Relaxed surfaces of Zn2InAgTe4 (I-4)

Miller indices refer to the conventional cell with roughly a = 6.3 Å, c = 12.6 Å. A slab's termination, or an adsorbate's site, needn't be the most stable one. Unless it was free, the lattice is the bulk crystal's, which may come from another functional.

A (110) slab (6 Ag, 6 In, 24 Te and 12 Zn atoms), relaxed in r2SCAN:
48
Lattice="8.9179 0 0 0 12.5398 0 0 0 27.93" pbc="T T F"
Te 2.545 1.549 6.75
Te 6.725 1.694 7.235
Zn 4.538 0.484 7.935
In 0.301 0.901 8.2
Te 8.802 4.587 9.238
Ag 2.129 2.896 9.276
Te 4.343 4.637 9.331
Zn 6.521 3.278 9.451
Te 4.471 10.937 9.491
Te 0.089 10.994 9.618
Ag 6.739 9.582 10.142
Zn 2.266 9.746 10.134
Zn 4.443 5.936 11.521
Te 6.804 1.593 11.626
In 0.028 6.003 11.591
Te 2.341 7.681 11.637
Te 2.142 1.471 11.747
Te 6.592 7.569 11.894
In 4.544 12.522 11.911
Zn 8.867 12.48 11.893
Te 4.374 4.529 13.816
Zn 2.238 2.962 13.945
Ag 2.216 9.282 13.907
Te 8.806 10.808 13.913
Ag 6.702 3.012 14.023
Te 0.112 4.538 14.017
Zn 6.679 9.232 13.985
Te 4.544 10.799 14.114
Te 2.326 1.299 16.036
Zn 0.05 6.21 16.037
In 4.374 6.252 16.019
Te 6.776 7.741 16.183
Te 6.577 1.411 16.293
Te 2.114 7.863 16.304
In 8.89 12.273 16.339
Zn 4.475 12.206 16.409
Ag 2.179 3.312 17.788
Zn 6.652 3.476 17.796
Te 8.829 4.724 18.312
Te 4.447 4.667 18.439
Zn 2.397 9.547 18.479
Te 4.575 10.907 18.599
Ag 6.789 9.166 18.654
Te 0.116 10.857 18.692
In 8.617 7.171 19.73
Zn 4.38 6.754 19.995
Te 2.193 7.964 20.695
Te 6.373 7.819 21.18
